Relaxed crystal structures

Hf3In2Ga (P63/mmc), relaxed in r2SCAN:
{"group": "P6_3/mmc", "cell": {"a": 3.171, "c": 29.317}, "sites": [["Hf", "2c", "1/3", "2/3", 0.25], ["Hf", "4f", "1/3", "2/3", 0.0764], ["In", "4e", 0, 0, 0.163], ["Ga", "2a", 0, 0, 0]]}

Hf3In2Ga (P4/mmm), relaxed in r2SCAN:
{"group": "P4/mmm", "cell": {"a": 3.071, "c": 12.87}, "sites": [["Ga", "1a", 0, 0, 0], ["Hf", "2h", 0.5, 0.5, 0.1491], ["In", "2g", 0, 0, 0.326], ["Hf", "1d", 0.5, 0.5, 0.5]]}

Hf3In2Ga (Cmcm), relaxed in r2SCAN:
{"group": "Cmcm", "cell": {"a": 3.174, "b": 35.904, "c": 4.288}, "sites": [["Hf", "4c", 0, 0.0502, 0.25], ["Hf", "4c", 0, 0.1382, 0.25], ["Hf", "4c", 0, 0.2266, 0.25], ["Ga", "4c", 0, 0.4805, 0.25], ["In", "4c", 0, 0.4032, 0.25], ["In", "4c", 0, 0.3151, 0.25]]}

Hf3In2Ga (Pbcm), relaxed in r2SCAN:
{"group": "Pbcm", "cell": {"a": 9.551, "b": 8.974, "c": 5.78}, "sites": [["Ga", "4c", 0.4283, 0.25, 0], ["Hf", "4c", 0.9009, 0.25, 0], ["Hf", "4d", 0.3952, 0.5232, 0.25], ["Hf", "4d", 0.1952, 0.1438, 0.25], ["In", "4d", 0.342, 0.8622, 0.25], ["In", "4d", 0.092, 0.4574, 0.25]]}

Hf3In2Ga (Pbcm), relaxed in r2SCAN:
{"group": "Pbcm", "cell": {"a": 9.508, "b": 8.883, "c": 5.847}, "sites": [["In", "4c", 0.4299, 0.25, 0], ["Hf", "4c", 0.8753, 0.25, 0], ["Hf", "4d", 0.3803, 0.5342, 0.25], ["Hf", "4d", 0.1879, 0.128, 0.25], ["Ga", "4d", 0.3483, 0.874, 0.25], ["In", "4d", 0.084, 0.4475, 0.25]]}

HfGa (Cmcm), no spin, relaxed in r2SCAN:
{"group": "Cmcm", "cell": {"a": 3.893, "b": 10.055, "c": 3.773}, "sites": [["Hf", "4c", 0, 0.1432, 0.25], ["Ga", "4c", 0, 0.4183, 0.25]]}

HfIn (Cmcm), no spin, relaxed in r2SCAN:
{"group": "Cmcm", "cell": {"a": 3.297, "b": 11.897, "c": 4.472}, "sites": [["Hf", "4c", 0, 0.1772, 0.25], ["In", "4c", 0, 0.4265, 0.25]]}

Hf3In2Ga (Cmmm), relaxed in r2SCAN:
{"group": "Cmmm", "cell": {"a": 4.348, "b": 12.98, "c": 4.31}, "sites": [["Ga", "2a", 0, 0, 0], ["In", "4i", 0, 0.335, 0], ["Hf", "2c", 0.5, 0, 0.5], ["Hf", "4j", 0, 0.1632, 0.5]]}

Hf3In2Ga (Pmm2), relaxed in r2SCAN:
{"group": "Pmm2", "cell": {"a": 3.168, "b": 4.324, "c": 115.73}, "sites": [["Hf", "1a", 0, 0, 0], ["Ga", "1d", 0.5, 0.5, 0.0087], ["Ga", "1c", 0.5, 0, 0.0218], ["Hf", "1b", 0, 0.5, 0.0297], ["Hf", "1c", 0.5, 0, 0.0462], ["Ga", "1b", 0, 0.5, 0.054], ["Ga", "1a", 0, 0, 0.0678], ["Hf", "1d", 0.5, 0.5, 0.0755], ["Hf", "1a", 0, 0, 0.0922], ["Ga", "1d", 0.5, 0.5, 0.0998], ["Ga", "1c", 0.5, 0, 0.1137], ["Hf", "1b", 0, 0.5, 0.1214], ["Hf", "1c", 0.5, 0, 0.1381], ["Ga", "1b", 0, 0.5, 0.1457], ["Ga", "1a", 0, 0, 0.1596], ["Hf", "1d", 0.5, 0.5, 0.1673], ["Hf", "1a", 0, 0, 0.184], ["Ga", "1d", 0.5, 0.5, 0.1916], ["Ga", "1c", 0.5, 0, 0.2055], ["Hf", "1b", 0, 0.5, 0.2132], ["Hf", "1c", 0.5, 0, 0.2298], ["Ga", "1b", 0, 0.5, 0.2377], ["Ga", "1a", 0, 0, 0.2512], ["Hf", "1d", 0.5, 0.5, 0.2599], ["Hf", "1a", 0, 0, 0.2752], ["In", "1d", 0.5, 0.5, 0.2879], ["Hf", "1a", 0, 0, 0.3024], ["In", "1d", 0.5, 0.5, 0.3156], ["Hf", "1a", 0, 0, 0.329], ["In", "1d", 0.5, 0.5, 0.3424], ["Hf", "1a", 0, 0, 0.3559], ["In", "1d", 0.5, 0.5, 0.3693], ["Hf", "1a", 0, 0, 0.3828], ["In", "1d", 0.5, 0.5, 0.3962], ["Hf", "1a", 0, 0, 0.4097], ["In", "1d", 0.5, 0.5, 0.4231], ["Hf", "1a", 0, 0, 0.4365], ["In", "1d", 0.5, 0.5, 0.45], ["Hf", "1a", 0, 0, 0.4634], ["In", "1d", 0.5, 0.5, 0.4769], ["Hf", "1a", 0, 0, 0.4903], ["In", "1d", 0.5, 0.5, 0.5038], ["Hf", "1a", 0, 0, 0.5172], ["In", "1d", 0.5, 0.5, 0.5307], ["Hf", "1a", 0, 0, 0.5441], ["In", "1d", 0.5, 0.5, 0.5576], ["Hf", "1a", 0, 0, 0.571], ["In", "1d", 0.5, 0.5, 0.5844], ["Hf", "1a", 0, 0, 0.5979], ["In", "1d", 0.5, 0.5, 0.6113], ["Hf", "1a", 0, 0, 0.6248], ["In", "1d", 0.5, 0.5, 0.6382], ["Hf", "1a", 0, 0, 0.6517], ["In", "1d", 0.5, 0.5, 0.6651], ["Hf", "1a", 0, 0, 0.6786], ["In", "1d", 0.5, 0.5, 0.692], ["Hf", "1a", 0, 0, 0.7055], ["In", "1d", 0.5, 0.5, 0.7189], ["Hf", "1a", 0, 0, 0.7323], ["In", "1d", 0.5, 0.5, 0.7458], ["Hf", "1a", 0, 0, 0.7592], ["In", "1d", 0.5, 0.5, 0.7727], ["Hf", "1a", 0, 0, 0.7861], ["In", "1d", 0.5, 0.5, 0.7996], ["Hf", "1a", 0, 0, 0.813], ["In", "1d", 0.5, 0.5, 0.8265], ["Hf", "1a", 0, 0, 0.8399], ["In", "1d", 0.5, 0.5, 0.8533], ["Hf", "1a", 0, 0, 0.8668], ["In", "1d", 0.5, 0.5, 0.8802], ["Hf", "1a", 0, 0, 0.8937], ["In", "1d", 0.5, 0.5, 0.9071], ["Hf", "1a", 0, 0, 0.9206], ["In", "1d", 0.5, 0.5, 0.9341], ["Hf", "1a", 0, 0, 0.9476], ["In", "1d", 0.5, 0.5, 0.9608], ["Hf", "1a", 0, 0, 0.9743], ["Ga", "1d", 0.5, 0.5, 0.9863]]}

Hf3In2Ga (I4mm), relaxed in r2SCAN:
{"group": "I4mm", "cell": {"a": 10.703, "c": 15.278}, "sites": [["Hf", "8d", 0.2584, 0, 0.3103], ["Hf", "8d", 0.2547, 0, 0.6814], ["Hf", "8d", 0.3488, 0, 0.0982], ["Hf", "8d", 0.3516, 0, 0.8958], ["Hf", "8c", 0.331, 0.331, 0.0026], ["Hf", "2a", 0, 0, 0.1778], ["In", "2a", 0, 0, 0.791], ["Ga", "8d", 0.3476, 0, 0.4977], ["In", "8c", 0.1314, 0.1314, -0.0003], ["In", "2a", 0, 0, 0.3873], ["Ga", "2a", 0, 0, 0.5977], ["Ga", "4b", 0, 0.5, 0.2446], ["In", "8c", 0.2069, 0.2069, 0.1693], ["In", "8c", 0.2101, 0.2101, 0.8292]]}

Hf3In2Ga (Pbcm), relaxed in r2SCAN:
{"group": "Pbcm", "cell": {"a": 9.89, "b": 8.522, "c": 5.892}, "sites": [["In", "4c", 0.4166, 0.25, 0], ["Hf", "4c", 0.8906, 0.25, 0], ["Hf", "4d", 0.3487, 0.5362, 0.25], ["Hf", "4d", 0.1611, 0.1432, 0.25], ["In", "4d", 0.3494, 0.8899, 0.25], ["Ga", "4d", 0.0758, 0.4543, 0.25]]}

Hf3In2Ga (P21), relaxed in r2SCAN:
{"group": "P2_1", "cell": {"a": 9.502, "b": 8.934, "c": 5.825, "beta": 90.33}, "sites": [["Ga", "2a", 0.4292, 0.25, 0.7554], ["In", "2a", 0.4264, 0.2538, 0.2511], ["Hf", "2a", 0.8831, 0.2536, 0.2485], ["Hf", "2a", 0.8907, 0.2561, 0.7544], ["Hf", "2a", 0.3958, 0.5296, -0.0112], ["Hf", "2a", 0.3807, 0.9711, 0.505], ["Hf", "2a", 0.1927, 0.1256, -0.0118], ["Hf", "2a", 0.1876, 0.3528, 0.5198], ["Ga", "2a", 0.3469, 0.8646, 0.0112], ["In", "2a", 0.3455, 0.6261, 0.4856], ["In", "2a", 0.0937, 0.4513, 0.0114], ["In", "2a", 0.0807, 0.0457, 0.4948]]}

HfGa (P4/mmm), no spin, relaxed in r2SCAN:
{"group": "P4/mmm", "cell": {"a": 2.99, "c": 4.038}, "sites": [["Hf", "1a", 0, 0, 0], ["Ga", "1d", 0.5, 0.5, 0.5]]}

Hf22In13Ga7 (I4mm), relaxed in r2SCAN:
{"group": "I4mm", "cell": {"a": 10.677, "c": 15.237}, "sites": [["Hf", "8d", 0.2583, 0, 0.3103], ["Hf", "8d", 0.252, 0, 0.6827], ["Hf", "8d", 0.349, 0, 0.0988], ["Hf", "8d", 0.3503, 0, 0.8956], ["Hf", "8c", 0.332, 0.332, 0.0008], ["Hf", "2a", 0, 0, 0.1784], ["Hf", "2a", 0, 0, 0.8124], ["Ga", "8d", 0.3477, 0, 0.4975], ["In", "8c", 0.1312, 0.1312, -0.0025], ["In", "2a", 0, 0, 0.3854], ["Ga", "2a", 0, 0, 0.6124], ["Ga", "4b", 0, 0.5, 0.2459], ["In", "8c", 0.2059, 0.2059, 0.1686], ["In", "8c", 0.2063, 0.2063, 0.8269]]}

Hf3In2Ga (P-1), relaxed in r2SCAN:
{"group": "P-1", "cell": {"a": 5.582, "b": 9.972, "c": 10.196, "alpha": 114.39, "beta": 97.57, "gamma": 97.82}, "sites": [["Hf", "2i", 0.0571, 0.3455, 0.3628], ["Hf", "2i", 0.0509, 0.7319, 0.9575], ["Hf", "2i", 0.0947, 0.6236, 0.2736], ["Hf", "2i", 0.4019, 0.2179, 0.8763], ["Hf", "2i", 0.4418, 0.1215, 0.1377], ["Hf", "2i", 0.4569, 0.5474, 0.7792], ["In", "2i", 0.1986, 0.9296, 0.2843], ["In", "2i", 0.2454, 0.9188, 0.589], ["In", "2i", 0.2905, 0.2155, 0.5828], ["In", "2i", 0.4052, 0.6374, 0.5381], ["Ga", "2i", 0.0928, 0.9657, 0.8745], ["Ga", "2i", 0.2491, 0.4996, 0]]}

HfIn (C2/c), no spin, relaxed in r2SCAN:
{"group": "C2/c", "cell": {"a": 11.025, "b": 17.465, "c": 5.748, "beta": 104.89}, "sites": [["Hf", "8f", 0.0899, 0.1407, 0.0563], ["Hf", "8f", 0.1192, 0.2588, 0.5495], ["Hf", "8f", 0.2049, 0.0851, 0.5945], ["In", "4e", 0, 0.4166, 0.25], ["In", "4e", 0, 0.998, 0.25], ["In", "8f", 0.1531, 0.4362, 0.7921], ["In", "8f", 0.1592, 0.3012, 0.0743]]}

HfIn (Pbcm), no spin, relaxed in r2SCAN:
{"group": "Pbcm", "cell": {"a": 9.723, "b": 9.101, "c": 5.922}, "sites": [["In", "4c", 0.422, 0.25, 0], ["Hf", "4c", 0.8954, 0.25, 0], ["Hf", "4d", 0.3845, 0.5311, 0.25], ["Hf", "4d", 0.1746, 0.1437, 0.25], ["In", "4d", 0.3405, 0.8751, 0.25], ["In", "4d", 0.0877, 0.4573, 0.25]]}

HfGa (C2/c), no spin, relaxed in r2SCAN:
{"group": "C2/c", "cell": {"a": 10.45, "b": 16.309, "c": 5.403, "beta": 104.12}, "sites": [["Hf", "8f", 0.0997, 0.1377, 0.0552], ["Hf", "8f", 0.1117, 0.2653, 0.559], ["Hf", "8f", 0.2163, 0.0715, 0.5992], ["Ga", "4e", 0, 0.4199, 0.25], ["Ga", "4e", 0, 0.9991, 0.25], ["Ga", "8f", 0.1369, 0.4278, 0.7977], ["Ga", "8f", 0.167, 0.3012, 0.0929]]}
